Relaxed point defects in Al2O3 (R-3c)

Each is one defect in a periodic cell, named by the atoms that it adds and removes. Nearby atoms may have rearranged, and its site needn't be the most stable one. Unless it was free, the lattice is the bulk crystal's, which may come from another functional.

N in place of one O atom (Al76NO113, atomic moments summing to 0.7 μB), relaxed in r2SCAN:
190
Lattice="7.1387 9.6169 4.3317 11.8978 -1.3738 -4.3317 -4.7591 10.9908 -4.3317" pbc="T T T"
O 5.476 9.737 -7.584
O 8.057 11.014 -7.615
O 7.875 8.164 -7.547
Al 7.115 9.674 -6.735
Al 4.738 10.996 -6.26
Al 9.555 11.014 -6.297
Al 7.138 6.883 -6.245
O 8.786 4.235 -5.415
O 6.215 5.498 -5.415
O 10.975 5.497 -5.413
O 4.021 6.752 -5.416
O 8.79 6.757 -5.401
O 6.376 8.345 -5.411
O 11.194 8.347 -5.405
O 1.645 8.352 -5.416
O 3.825 9.616 -5.416
N 8.638 9.617 -5.415
O 1.645 10.881 -5.415
O 6.376 10.889 -5.419
O 11.195 10.89 -5.424
O 4.022 12.48 -5.416
O 8.791 12.478 -5.428
O 6.216 13.735 -5.416
O 10.976 13.739 -5.416
O 8.788 15.001 -5.415
Al 7.135 4.123 -4.572
Al 11.897 4.126 -4.573
Al -0.003 8.245 -4.571
Al 4.738 8.236 -4.571
Al 2.377 12.365 -4.571
Al 7.138 12.35 -4.584
Al 11.904 12.368 -4.573
Al 9.518 16.485 -4.573
Al 9.554 8.221 -4.532
Al 11.892 1.386 -4.104
Al 4.756 5.492 -4.092
Al 9.514 5.489 -4.086
Al -2.378 9.627 -4.086
Al 2.375 9.617 -4.092
Al 7.115 9.561 -4.095
Al 11.906 9.62 -4.094
Al 4.76 13.735 -4.092
Al 9.518 13.733 -4.095
Al 11.895 17.863 -4.089
O 10.241 1.267 -3.255
O 12.625 2.865 -3.254
O 3.105 5.384 -3.252
O -1.633 11.113 -3.27
O 3.109 11.101 -3.251
O 7.876 11.069 -3.283
O 0.925 12.367 -3.251
O 10.441 12.359 -3.253
O -1.648 13.639 -3.26
O 7.867 13.616 -3.252
O 10.246 15.221 -3.252
O 8.052 0.001 -3.249
O 7.865 2.858 -3.249
O 5.678 4.12 -3.25
O 10.439 4.121 -3.248
O 7.864 5.378 -3.244
O 12.627 5.386 -3.248
O 0.727 6.981 -3.249
O 5.482 6.974 -3.244
O 10.25 6.969 -3.237
O 3.295 8.241 -3.25
O 8.057 8.221 -3.216
O 12.824 8.243 -3.245
O -1.459 8.25 -3.245
O 0.73 9.506 -3.25
O 5.477 9.497 -3.247
O 10.265 9.496 -3.228
O 12.63 11.104 -3.248
O 5.684 12.359 -3.249
O 3.111 13.627 -3.247
O 12.628 13.629 -3.249
O 5.487 15.22 -3.248
O 15.006 15.236 -3.246
O 8.058 16.483 -3.25
O 12.822 16.492 -3.248
O 10.244 17.748 -3.249
Al 4.755 2.748 -2.41
Al 9.516 2.749 -2.407
Al 14.274 2.756 -2.411
Al -2.381 6.876 -2.403
Al 2.377 6.868 -2.407
Al 7.132 6.858 -2.394
Al 11.902 6.869 -2.401
Al 0.007 10.99 -2.403
Al 4.758 10.987 -2.409
Al 9.521 10.982 -2.412
Al 14.278 10.992 -2.406
Al 2.379 15.111 -2.403
Al 7.137 15.108 -2.408
Al 11.897 15.113 -2.408
Al 9.511 19.232 -2.407
Al 4.755 0.001 -1.926
Al 2.378 4.126 -1.933
Al 7.137 4.118 -1.924
Al 11.895 4.121 -1.925
Al 0.005 8.242 -1.924
Al 4.757 8.24 -1.923
Al 9.51 8.236 -1.907
Al 14.277 8.244 -1.925
Al 2.382 12.366 -1.926
Al 7.135 12.363 -1.932
Al 11.896 12.364 -1.927
Al 16.654 12.367 -1.927
Al 0.001 16.487 -1.923
Al 4.758 16.488 -1.919
Al 9.513 16.483 -1.928
O 4.027 1.49 -1.09
O 6.214 2.747 -1.084
O 1.455 2.756 -1.098
O -0.732 4.016 -1.087
O 4.029 4.013 -1.087
O 8.788 4.009 -1.082
O 1.649 5.608 -1.085
O 6.408 5.602 -1.078
O 11.168 5.604 -1.079
O 15.929 5.608 -1.081
O 3.836 6.868 -1.082
O 8.595 6.861 -1.068
O 13.356 6.869 -1.081
O 1.655 8.13 -1.082
O 6.404 8.127 -1.074
O 11.167 8.127 -1.076
O 15.927 8.133 -1.083
O 4.031 9.727 -1.082
O 8.788 9.727 -1.08
O 13.547 9.728 -1.083
O 1.469 10.991 -1.083
O 6.22 10.987 -1.09
O 10.975 10.99 -1.083
O 15.732 10.992 -1.085
O 8.785 12.248 -1.095
O 4.034 12.253 -1.085
O 13.546 12.255 -1.083
O 6.408 13.849 -1.087
O 11.167 13.848 -1.085
O 1.656 13.852 -1.082
O 3.838 15.115 -1.079
O 8.592 15.109 -1.087
O 1.65 16.377 -1.079
O 6.408 16.376 -1.081
O 4.026 17.977 -1.072
O 6.215 19.235 -1.084
Al 2.371 1.382 -0.259
Al 4.757 5.495 -0.24
Al 9.518 5.49 -0.234
Al 2.382 9.616 -0.239
Al 7.137 9.614 -0.241
Al 11.896 9.616 -0.241
Al 16.654 9.621 -0.244
Al 4.759 13.74 -0.242
Al 9.515 13.736 -0.247
Al 2.376 17.863 -0.234
Al 4.762 2.749 0.236
Al 2.379 6.871 0.24
Al 7.138 6.866 0.248
Al 11.895 6.867 0.244
Al 4.758 10.99 0.239
Al 9.516 10.989 0.237
Al 14.273 10.992 0.239
Al 2.381 15.118 0.243
Al 7.135 15.115 0.238
O 5.488 4.233 1.083
O 3.301 5.499 1.083
O 8.06 5.494 1.092
O 5.487 6.757 1.088
O 10.245 6.756 1.09
O 3.109 8.354 1.084
O 7.866 8.354 1.086
O 12.623 8.353 1.083
O 5.68 9.617 1.083
O 10.437 9.617 1.083
O 3.11 10.881 1.084
O 7.865 10.88 1.079
O 12.623 10.879 1.082
O 5.486 12.478 1.078
O 10.243 12.476 1.076
O 3.301 13.742 1.084
O 8.057 13.74 1.074
O 5.485 15.005 1.084
Al 4.759 8.244 1.927
Al 9.516 8.244 1.929
Al 7.137 12.368 1.918
Al 7.137 9.621 2.406
O 8.787 9.508 3.245
O 6.403 11.108 3.239
O 6.219 8.248 3.256

Pd in place of one Al atom (Al31O48Pd, charge -1, atomic moments summing to 1.9 μB), loosely relaxed in r2SCAN:
80
Lattice="-4.7591 -8.2431 0 -9.5183 0 0 -4.7591 -2.7477 -8.6635" pbc="T T T"
Al -14.275 -8.244 -8.422
Al -9.515 -8.216 -8.437
Al -11.871 -4.137 -8.439
Al -7.161 -4.137 -8.438
O -13.406 -9.596 -7.579
O -8.457 -9.42 -7.645
O -11.158 -8.36 -7.58
O -15.88 -8.32 -7.579
O -13.539 -6.816 -7.579
O -8.776 -6.734 -7.59
O -10.959 -5.518 -7.59
O -6.213 -5.487 -7.579
O -13.442 -4.453 -7.645
O -8.813 -4.235 -7.589
O -11.176 -2.64 -7.58
O -6.648 -2.618 -7.646
Pd -4.756 -2.75 -6.811
Al -11.899 -6.88 -6.742
Al -7.126 -6.87 -6.742
Al -9.522 -2.741 -6.741
Al -16.659 -9.608 -6.263
Al -11.904 -9.625 -6.265
Al -14.264 -5.499 -6.263
Al -9.516 -5.496 -6.265
O -14.997 -9.728 -5.409
O -12.631 -8.128 -5.41
O -7.868 -8.122 -5.408
O -15.198 -6.878 -5.409
O -10.436 -6.863 -5.414
O -12.612 -5.613 -5.407
O -7.872 -5.611 -5.415
O -10.24 -4.017 -5.414
O -8.067 -2.758 -5.408
O -10.344 -9.659 -5.29
O -5.498 -4.133 -5.29
O -12.707 -2.7 -5.29
Al -14.275 -8.244 -4.575
Al -9.519 -8.227 -4.558
Al -11.878 -4.13 -4.557
Al -7.151 -4.134 -4.557
Al -11.9 -6.872 -4.095
Al -7.133 -6.874 -4.095
Al -9.514 -2.745 -4.095
Al -4.757 -2.749 -4.133
O -8.793 -6.974 -3.26
O -11.157 -5.383 -3.26
O -8.598 -4.133 -3.26
O -10.99 -8.218 -3.212
O -6.213 -8.246 -3.249
O -13.548 -6.982 -3.248
O -6.422 -5.412 -3.212
O -3.823 -4.115 -3.24
O -11.135 -2.859 -3.212
O -6.407 -2.874 -3.24
O -8.787 -1.26 -3.249
O -4.04 -1.256 -3.24
Al -9.516 -5.497 -2.409
Al -4.745 -5.492 -2.414
Al -7.137 -1.388 -2.415
Al -2.387 -1.368 -2.414
Al -14.275 -8.244 -1.913
Al -9.531 -8.248 -1.936
Al -11.891 -4.108 -1.936
Al -7.127 -4.134 -1.936
O -12.628 -8.359 -1.069
O -7.89 -8.353 -1.13
O -10.245 -6.756 -1.092
O -5.482 -6.762 -1.069
O -12.802 -5.476 -1.13
O -8.063 -5.499 -1.092
O -10.241 -4.239 -1.092
O -5.481 -4.235 -1.083
O -7.856 -2.661 -1.131
O -3.109 -2.634 -1.083
O -10.438 -1.371 -1.069
O -5.68 -1.38 -1.083
Al -7.167 -6.878 -0.255
Al -11.887 -6.841 -0.255
Al -9.495 -2.772 -0.254
Al -4.757 -2.749 -0.24

Pd in place of one Al atom (Al31O48Pd, charge +1), loosely relaxed in r2SCAN:
80
Lattice="-4.7591 -8.2431 0 -9.5183 0 0 -4.7591 -2.7477 -8.6635" pbc="T T T"
Al -14.277 -8.244 -8.423
Al -9.536 -8.21 -8.434
Al -7.155 -4.151 -8.433
Al -11.862 -4.121 -8.434
O -13.367 -9.618 -7.576
O -8.552 -9.53 -7.586
O -11.17 -8.365 -7.569
O -15.922 -8.34 -7.578
O -13.541 -6.768 -7.579
O -8.788 -6.749 -7.577
O -10.97 -5.499 -7.578
O -6.205 -5.49 -7.569
O -13.497 -4.311 -7.585
O -8.794 -4.235 -7.578
O -11.178 -2.627 -7.57
O -6.503 -2.638 -7.588
Al -11.885 -6.867 -6.733
Al -7.144 -6.858 -6.733
Al -9.523 -2.759 -6.732
Pd -4.76 -2.753 -6.662
Al -16.608 -9.574 -6.259
Al -11.956 -9.596 -6.259
Al -14.265 -5.556 -6.26
Al -9.518 -5.494 -6.253
O -14.993 -9.725 -5.405
O -10.301 -9.706 -5.356
O -12.635 -8.123 -5.405
O -7.868 -8.13 -5.406
O -15.201 -6.88 -5.405
O -10.438 -6.867 -5.408
O -12.625 -5.608 -5.405
O -7.869 -5.607 -5.408
O -5.48 -4.07 -5.352
O -10.247 -4.012 -5.408
O -12.772 -2.709 -5.354
O -8.06 -2.748 -5.406
Al -14.277 -8.242 -4.551
Al -9.499 -8.203 -4.546
Al -11.873 -4.158 -4.544
Al -7.183 -4.125 -4.544
Al -11.901 -6.879 -4.083
Al -7.128 -6.868 -4.083
Al -9.524 -2.74 -4.083
Al -4.757 -2.748 -3.981
O -10.971 -8.248 -3.247
O -6.214 -8.24 -3.236
O -13.546 -6.983 -3.236
O -8.781 -6.976 -3.242
O -11.169 -5.392 -3.241
O -6.408 -5.377 -3.246
O -8.604 -4.117 -3.241
O -3.831 -4.129 -3.23
O -11.174 -2.86 -3.246
O -6.416 -2.861 -3.231
O -8.793 -1.261 -3.237
O -4.026 -1.254 -3.231
Al -9.518 -5.495 -2.405
Al -4.758 -5.506 -2.399
Al -7.147 -1.369 -2.401
Al -2.37 -1.369 -2.4
Al -14.277 -8.242 -1.909
Al -9.513 -8.242 -1.911
Al -11.898 -4.126 -1.91
Al -7.141 -4.118 -1.912
O -12.625 -8.354 -1.067
O -7.866 -8.356 -1.079
O -10.24 -6.759 -1.082
O -5.489 -6.758 -1.067
O -12.821 -5.495 -1.078
O -8.063 -5.49 -1.082
O -10.248 -4.238 -1.082
O -5.489 -4.23 -1.08
O -7.866 -2.635 -1.079
O -3.109 -2.64 -1.079
O -10.439 -1.375 -1.067
O -5.677 -1.374 -1.079
Al -11.881 -6.864 -0.261
Al -7.15 -6.857 -0.26
Al -9.521 -2.762 -0.259
Al -4.759 -2.748 -0.232

Pd in place of one Al atom (Al31O48Pd, charge -3), loosely relaxed in r2SCAN:
80
Lattice="-4.7591 -8.2431 0 -9.5183 0 0 -4.7591 -2.7477 -8.6635" pbc="T T T"
Al -14.258 -8.233 -8.433
Al -9.526 -8.246 -8.398
Al -11.876 -4.111 -8.402
Al -7.151 -4.147 -8.412
Pd -4.764 -2.675 -7.667
O -13.451 -9.568 -7.584
O -8.326 -9.235 -7.573
O -15.81 -8.274 -7.584
O -11.182 -8.342 -7.576
O -13.527 -6.853 -7.584
O -8.774 -6.717 -7.58
O -10.949 -5.523 -7.578
O -6.212 -5.501 -7.576
O -13.36 -4.585 -7.589
O -8.831 -4.241 -7.581
O -11.148 -2.625 -7.574
O -6.849 -2.636 -7.579
Al -11.925 -6.872 -6.732
Al -7.109 -6.893 -6.738
Al -9.498 -2.714 -6.735
Al -9.513 -5.492 -6.265
Al -16.71 -9.661 -6.226
Al -11.811 -9.653 -6.239
Al -14.275 -5.4 -6.242
O -15.012 -9.72 -5.387
O -12.617 -8.144 -5.39
O -7.837 -8.103 -5.374
O -10.428 -6.858 -5.406
O -15.178 -6.85 -5.39
O -12.609 -5.631 -5.38
O -7.87 -5.602 -5.411
O -10.237 -4.017 -5.405
O -8.085 -2.739 -5.377
O -10.307 -9.638 -5.285
O -5.522 -4.101 -5.295
O -12.705 -2.729 -5.289
Al -9.507 -8.234 -4.558
Al -11.889 -4.121 -4.559
Al -7.136 -4.118 -4.561
Al -14.27 -8.236 -4.546
Al -4.752 -2.743 -4.303
Al -11.897 -6.876 -4.087
Al -7.118 -6.864 -4.09
Al -9.515 -2.733 -4.086
O -8.784 -6.963 -3.256
O -11.15 -5.384 -3.256
O -8.601 -4.126 -3.256
O -10.972 -8.208 -3.209
O -6.207 -8.241 -3.235
O -13.542 -6.977 -3.235
O -6.43 -5.392 -3.219
O -3.826 -4.115 -3.247
O -11.132 -2.868 -3.209
O -6.402 -2.86 -3.247
O -8.784 -1.254 -3.231
O -4.028 -1.255 -3.246
Al -9.511 -5.492 -2.406
Al -4.749 -5.477 -2.417
Al -7.123 -1.383 -2.415
Al -2.386 -1.372 -2.418
Al -9.525 -8.253 -1.941
Al -11.897 -4.104 -1.94
Al -7.117 -4.122 -1.943
Al -14.27 -8.235 -1.802
O -7.886 -8.354 -1.141
O -12.544 -8.338 -1.111
O -10.233 -6.748 -1.102
O -5.545 -6.691 -1.139
O -12.802 -5.476 -1.139
O -8.06 -5.492 -1.101
O -10.236 -4.234 -1.102
O -5.481 -4.22 -1.076
O -7.852 -2.653 -1.139
O -3.119 -2.641 -1.076
O -10.46 -1.437 -1.11
O -5.665 -1.381 -1.076
Al -7.193 -6.883 -0.215
Al -11.856 -6.802 -0.214
Al -9.472 -2.789 -0.217
Al -4.76 -2.751 -0.226

Pd in place of one Al atom (Al31O48Pd, charge -2, atomic moments summing to 1 μB), loosely relaxed in r2SCAN:
80
Lattice="-4.7591 -8.2431 0 -9.5183 0 0 -4.7591 -2.7477 -8.6635" pbc="T T T"
Al -14.271 -8.225 -8.423
Al -9.515 -8.229 -8.425
Al -11.866 -4.127 -8.431
Al -7.171 -4.145 -8.427
O -13.414 -4.488 -7.656
O -13.448 -9.563 -7.571
O -8.381 -9.336 -7.64
O -11.166 -8.363 -7.581
O -15.847 -8.295 -7.583
O -13.531 -6.812 -7.582
O -8.777 -6.729 -7.587
O -10.963 -5.527 -7.59
O -6.215 -5.492 -7.58
O -8.839 -4.248 -7.589
O -11.165 -2.64 -7.577
O -6.815 -2.634 -7.626
Pd -4.767 -2.719 -7.032
Al -11.908 -6.884 -6.74
Al -7.117 -6.884 -6.74
Al -9.515 -2.729 -6.739
Al -11.881 -9.648 -6.261
Al -9.516 -5.496 -6.264
Al -14.268 -5.446 -6.259
Al -16.7 -9.654 -6.245
O -15.002 -9.73 -5.4
O -12.627 -8.137 -5.405
O -7.859 -8.117 -5.4
O -15.19 -6.871 -5.406
O -10.435 -6.865 -5.414
O -12.609 -5.619 -5.403
O -7.87 -5.61 -5.412
O -10.238 -4.023 -5.405
O -8.08 -2.752 -5.387
O -10.326 -9.655 -5.312
O -5.5 -4.147 -5.257
O -12.659 -2.693 -5.203
Al -14.278 -8.245 -4.578
Al -9.516 -8.238 -4.566
Al -7.14 -4.13 -4.557
Al -11.876 -4.133 -4.546
Al -4.741 -2.759 -4.227
Al -11.902 -6.876 -4.097
Al -7.13 -6.873 -4.097
Al -9.515 -2.744 -4.09
O -8.795 -6.971 -3.267
O -11.152 -5.389 -3.26
O -8.595 -4.137 -3.257
O -10.995 -8.22 -3.214
O -6.211 -8.247 -3.245
O -13.549 -6.984 -3.243
O -6.426 -5.424 -3.194
O -3.817 -4.12 -3.23
O -11.109 -2.865 -3.172
O -6.401 -2.873 -3.247
O -8.787 -1.257 -3.24
O -4.051 -1.255 -3.243
Al -9.512 -5.5 -2.408
Al -4.74 -5.487 -2.414
Al -7.134 -1.396 -2.417
Al -2.396 -1.37 -2.42
Al -9.536 -8.252 -1.949
Al -14.274 -8.245 -1.894
Al -11.891 -4.103 -1.935
Al -7.121 -4.139 -1.941
O -7.901 -8.355 -1.155
O -12.616 -8.352 -1.066
O -10.243 -6.756 -1.103
O -5.487 -6.764 -1.058
O -12.797 -5.474 -1.142
O -8.062 -5.501 -1.092
O -10.237 -4.239 -1.092
O -5.481 -4.239 -1.078
O -7.854 -2.666 -1.145
O -3.116 -2.634 -1.077
O -10.444 -1.371 -1.061
O -5.683 -1.382 -1.083
Al -9.488 -2.772 -0.25
Al -7.191 -6.894 -0.24
Al -11.868 -6.82 -0.242
Al -4.764 -2.754 -0.235

Pd in place of one Al atom (Al31O48Pd, atomic moments summing to 1 μB), loosely relaxed in r2SCAN:
80
Lattice="-4.7591 -8.2431 0 -9.5183 0 0 -4.7591 -2.7477 -8.6635" pbc="T T T"
Al -14.277 -8.233 -8.429
Al -9.523 -8.22 -8.439
Al -11.863 -4.119 -8.445
Al -7.169 -4.139 -8.443
O -13.401 -9.596 -7.583
O -8.492 -9.476 -7.624
O -11.169 -8.359 -7.587
O -15.896 -8.329 -7.581
O -13.54 -6.762 -7.585
O -8.785 -6.742 -7.588
O -10.973 -5.503 -7.589
O -6.211 -5.483 -7.576
O -13.49 -4.33 -7.616
O -8.812 -4.237 -7.59
O -11.175 -2.635 -7.577
O -6.616 -2.625 -7.639
Al -11.89 -6.873 -6.745
Al -7.136 -6.867 -6.743
Pd -4.76 -2.753 -6.728
Al -9.523 -2.75 -6.741
Al -16.634 -9.603 -6.258
Al -11.941 -9.617 -6.292
Al -14.27 -5.53 -6.253
Al -9.514 -5.496 -6.264
O -14.99 -9.73 -5.409
O -10.292 -9.708 -5.393
O -12.628 -8.132 -5.418
O -7.864 -8.128 -5.414
O -15.198 -6.884 -5.411
O -10.435 -6.872 -5.422
O -12.615 -5.61 -5.414
O -7.867 -5.611 -5.415
O -10.235 -4.018 -5.412
O -8.06 -2.752 -5.411
O -5.484 -4.115 -5.307
O -12.706 -2.706 -5.283
Al -14.273 -8.248 -4.568
Al -9.502 -8.223 -4.567
Al -7.162 -4.131 -4.555
Al -11.864 -4.145 -4.549
Al -11.897 -6.877 -4.099
Al -7.13 -6.872 -4.093
Al -4.736 -2.771 -4.06
Al -9.516 -2.744 -4.091
O -10.977 -8.251 -3.26
O -8.788 -6.977 -3.26
O -11.158 -5.393 -3.256
O -8.595 -4.123 -3.25
O -4.038 -1.261 -3.25
O -6.212 -8.247 -3.249
O -13.544 -6.985 -3.25
O -6.416 -5.398 -3.228
O -3.82 -4.132 -3.229
O -11.141 -2.865 -3.216
O -6.404 -2.864 -3.245
O -8.786 -1.262 -3.246
Al -9.514 -5.499 -2.412
Al -4.751 -5.503 -2.407
Al -7.14 -1.381 -2.414
Al -2.38 -1.371 -2.415
Al -14.275 -8.244 -1.917
Al -9.525 -8.245 -1.938
Al -11.893 -4.117 -1.924
Al -7.134 -4.126 -1.925
O -12.622 -8.354 -1.078
O -7.887 -8.357 -1.125
O -10.247 -6.759 -1.099
O -5.484 -6.762 -1.075
O -12.811 -5.485 -1.108
O -8.065 -5.493 -1.089
O -10.245 -4.238 -1.087
O -5.486 -4.233 -1.084
O -7.864 -2.643 -1.099
O -3.112 -2.636 -1.085
O -10.441 -1.369 -1.073
O -5.68 -1.377 -1.092
Al -7.162 -6.876 -0.27
Al -11.885 -6.849 -0.257
Al -9.52 -2.758 -0.262
Al -4.761 -2.749 -0.242

Cu in place of one Al atom (Al31CuO48, charge -2), relaxed in r2SCAN:
80
Lattice="-4.7591 -8.2431 0 -9.5183 0 0 -4.7591 -2.7477 -8.6635" pbc="T T T"
Al -14.274 -8.244 -8.414
Al -9.516 -8.23 -8.412
Al -11.882 -4.129 -8.413
Al -7.148 -4.13 -8.414
O -13.408 -9.595 -7.58
O -8.461 -9.419 -7.611
O -11.164 -8.352 -7.578
O -15.877 -8.32 -7.581
O -13.539 -6.817 -7.581
O -8.774 -6.733 -7.581
O -10.959 -5.519 -7.58
O -6.218 -5.496 -7.576
O -13.44 -4.449 -7.612
O -8.813 -4.235 -7.58
O -11.165 -2.64 -7.577
O -6.648 -2.622 -7.612
Cu -4.758 -2.747 -7.292
Al -11.914 -6.883 -6.732
Al -7.116 -6.882 -6.732
Al -9.517 -2.727 -6.731
Al -9.516 -5.497 -6.256
Al -16.727 -9.659 -6.247
Al -11.825 -9.659 -6.247
Al -14.275 -5.414 -6.248
O -15.015 -9.729 -5.406
O -12.622 -8.143 -5.406
O -7.857 -8.118 -5.396
O -15.19 -6.863 -5.406
O -10.435 -6.863 -5.404
O -12.615 -5.626 -5.397
O -7.873 -5.609 -5.404
O -10.241 -4.019 -5.404
O -8.076 -2.75 -5.396
O -10.304 -9.657 -5.302
O -5.52 -4.102 -5.301
O -12.724 -2.734 -5.301
Al -14.275 -8.245 -4.583
Al -9.517 -8.244 -4.56
Al -11.896 -4.123 -4.56
Al -7.137 -4.124 -4.559
Al -4.757 -2.75 -4.269
Al -11.898 -6.875 -4.09
Al -7.132 -6.871 -4.091
Al -9.517 -2.745 -4.091
O -8.792 -6.973 -3.252
O -11.156 -5.384 -3.253
O -8.6 -4.132 -3.252
O -10.991 -8.216 -3.2
O -6.212 -8.246 -3.242
O -13.549 -6.983 -3.241
O -6.424 -5.414 -3.199
O -3.825 -4.117 -3.241
O -11.132 -2.86 -3.2
O -6.406 -2.871 -3.241
O -8.788 -1.259 -3.242
O -4.038 -1.256 -3.241
Al -9.516 -5.497 -2.401
Al -4.743 -5.483 -2.411
Al -7.131 -1.393 -2.411
Al -2.395 -1.372 -2.411
Al -9.53 -8.251 -1.935
Al -14.275 -8.244 -1.904
Al -11.894 -4.106 -1.935
Al -7.123 -4.132 -1.936
O -12.622 -8.356 -1.066
O -7.889 -8.354 -1.121
O -10.246 -6.755 -1.086
O -5.488 -6.758 -1.067
O -12.803 -5.477 -1.122
O -8.061 -5.5 -1.087
O -10.24 -4.237 -1.087
O -5.48 -4.235 -1.074
O -7.856 -2.66 -1.122
O -3.11 -2.634 -1.074
O -10.438 -1.378 -1.067
O -5.681 -1.38 -1.074
Al -7.171 -6.883 -0.225
Al -11.889 -6.834 -0.226
Al -9.487 -2.773 -0.227
Al -4.757 -2.749 -0.232

Cu in place of one Al atom (Al31CuO48, charge -1, atomic moments summing to 1 μB), loosely relaxed in r2SCAN:
80
Lattice="-4.7591 -8.2431 0 -9.5183 0 0 -4.7591 -2.7477 -8.6635" pbc="T T T"
Al -14.274 -8.235 -8.421
Al -9.508 -8.238 -8.424
Al -11.89 -4.12 -8.423
Al -7.157 -4.125 -8.426
O -13.392 -9.598 -7.582
O -8.492 -9.494 -7.619
O -11.162 -8.354 -7.584
O -15.89 -8.331 -7.577
O -13.543 -6.77 -7.581
O -8.781 -6.743 -7.584
O -10.975 -5.505 -7.584
O -6.218 -5.487 -7.579
O -13.513 -4.317 -7.609
O -8.811 -4.236 -7.583
O -11.165 -2.639 -7.582
O -6.575 -2.628 -7.623
Cu -4.757 -2.75 -6.837
Al -11.902 -6.88 -6.739
Al -7.126 -6.872 -6.739
Al -9.518 -2.739 -6.736
Al -16.678 -9.631 -6.257
Al -11.882 -9.644 -6.274
Al -14.275 -5.464 -6.25
Al -9.518 -5.498 -6.26
O -15.001 -9.73 -5.411
O -10.27 -9.712 -5.389
O -12.62 -8.142 -5.415
O -7.861 -8.125 -5.41
O -15.194 -6.871 -5.412
O -10.436 -6.874 -5.416
O -12.615 -5.613 -5.412
O -7.872 -5.613 -5.411
O -10.238 -4.018 -5.41
O -8.065 -2.755 -5.405
O -5.502 -4.091 -5.32
O -12.73 -2.727 -5.316
Al -14.273 -8.245 -4.581
Al -9.512 -8.25 -4.577
Al -11.885 -4.126 -4.558
Al -7.141 -4.132 -4.561
Al -4.745 -2.764 -4.163
Al -11.897 -6.873 -4.097
Al -7.135 -6.873 -4.093
Al -9.514 -2.747 -4.092
O -8.795 -6.979 -3.259
O -11.158 -5.389 -3.252
O -4.04 -1.264 -3.25
O -10.982 -8.24 -3.242
O -6.213 -8.247 -3.25
O -13.545 -6.983 -3.25
O -6.422 -5.406 -3.217
O -8.596 -4.127 -3.249
O -3.824 -4.126 -3.237
O -11.138 -2.861 -3.215
O -6.402 -2.864 -3.247
O -8.786 -1.261 -3.247
Al -9.514 -5.498 -2.404
Al -4.751 -5.494 -2.408
Al -7.135 -1.386 -2.411
Al -2.389 -1.374 -2.414
Al -14.277 -8.241 -1.918
Al -9.529 -8.249 -1.938
Al -11.891 -4.113 -1.93
Al -7.129 -4.125 -1.93
O -12.625 -8.356 -1.078
O -7.887 -8.357 -1.118
O -10.245 -6.758 -1.089
O -5.486 -6.76 -1.076
O -12.807 -5.483 -1.112
O -8.058 -5.497 -1.085
O -10.239 -4.231 -1.087
O -5.483 -4.236 -1.079
O -7.863 -2.647 -1.101
O -3.112 -2.636 -1.083
O -10.443 -1.367 -1.076
O -5.684 -1.378 -1.082
Al -7.156 -6.884 -0.242
Al -11.891 -6.848 -0.239
Al -9.511 -2.748 -0.241
Al -4.76 -2.749 -0.239

Cu in place of one Al atom (Al31CuO48, charge +1, atomic moments summing to 0.9 μB), loosely relaxed in r2SCAN:
80
Lattice="-4.7591 -8.2431 0 -9.5183 0 0 -4.7591 -2.7477 -8.6635" pbc="T T T"
Al -14.279 -8.242 -8.44
Al -9.531 -8.229 -8.434
Al -11.866 -4.111 -8.436
Al -7.15 -4.136 -8.433
O -13.367 -9.613 -7.589
O -8.564 -9.57 -7.572
O -11.168 -8.36 -7.582
O -15.928 -8.349 -7.588
O -8.789 -6.756 -7.584
O -13.542 -6.738 -7.589
O -10.977 -5.496 -7.586
O -6.206 -5.488 -7.577
O -13.525 -4.254 -7.56
O -8.795 -4.235 -7.587
O -11.172 -2.63 -7.58
O -6.479 -2.637 -7.585
Al -11.886 -6.87 -6.741
Al -7.14 -6.863 -6.742
Al -9.52 -2.755 -6.74
Cu -4.757 -2.749 -6.697
Al -16.636 -9.606 -6.258
Al -11.929 -9.619 -6.284
Al -14.275 -5.52 -6.252
Al -9.515 -5.495 -6.262
O -14.998 -9.73 -5.418
O -10.262 -9.742 -5.406
O -12.624 -8.136 -5.422
O -7.86 -8.131 -5.419
O -15.196 -6.877 -5.418
O -10.433 -6.876 -5.421
O -12.623 -5.611 -5.418
O -7.864 -5.607 -5.418
O -10.245 -4.016 -5.416
O -5.473 -4.04 -5.371
O -12.785 -2.725 -5.358
O -8.06 -2.748 -5.415
Al -14.274 -8.247 -4.57
Al -9.485 -8.216 -4.567
Al -11.877 -4.152 -4.558
Al -7.172 -4.12 -4.56
Al -11.9 -6.881 -4.1
Al -7.125 -6.87 -4.095
Al -9.522 -2.743 -4.095
Al -4.743 -2.759 -4.044
O -10.969 -8.264 -3.276
O -8.78 -6.979 -3.254
O -11.166 -5.397 -3.252
O -6.403 -5.379 -3.258
O -6.212 -8.243 -3.25
O -13.542 -6.987 -3.25
O -8.597 -4.117 -3.248
O -3.829 -4.136 -3.24
O -11.168 -2.863 -3.25
O -6.408 -2.86 -3.247
O -8.789 -1.264 -3.248
O -4.027 -1.259 -3.25
Al -9.515 -5.498 -2.419
Al -4.755 -5.507 -2.407
Al -7.144 -1.378 -2.411
Al -2.374 -1.372 -2.411
Al -14.277 -8.243 -1.926
Al -9.509 -8.248 -1.926
Al -11.901 -4.127 -1.921
Al -7.136 -4.115 -1.921
O -12.624 -8.357 -1.08
O -7.865 -8.356 -1.091
O -10.242 -6.763 -1.096
O -5.486 -6.761 -1.078
O -12.819 -5.502 -1.083
O -8.059 -5.489 -1.09
O -10.25 -4.241 -1.091
O -5.488 -4.234 -1.085
O -7.876 -2.63 -1.076
O -3.106 -2.64 -1.085
O -10.439 -1.37 -1.077
O -5.679 -1.375 -1.091
Al -11.883 -6.872 -0.262
Al -7.142 -6.864 -0.264
Al -9.539 -2.756 -0.271
Al -4.757 -2.748 -0.245
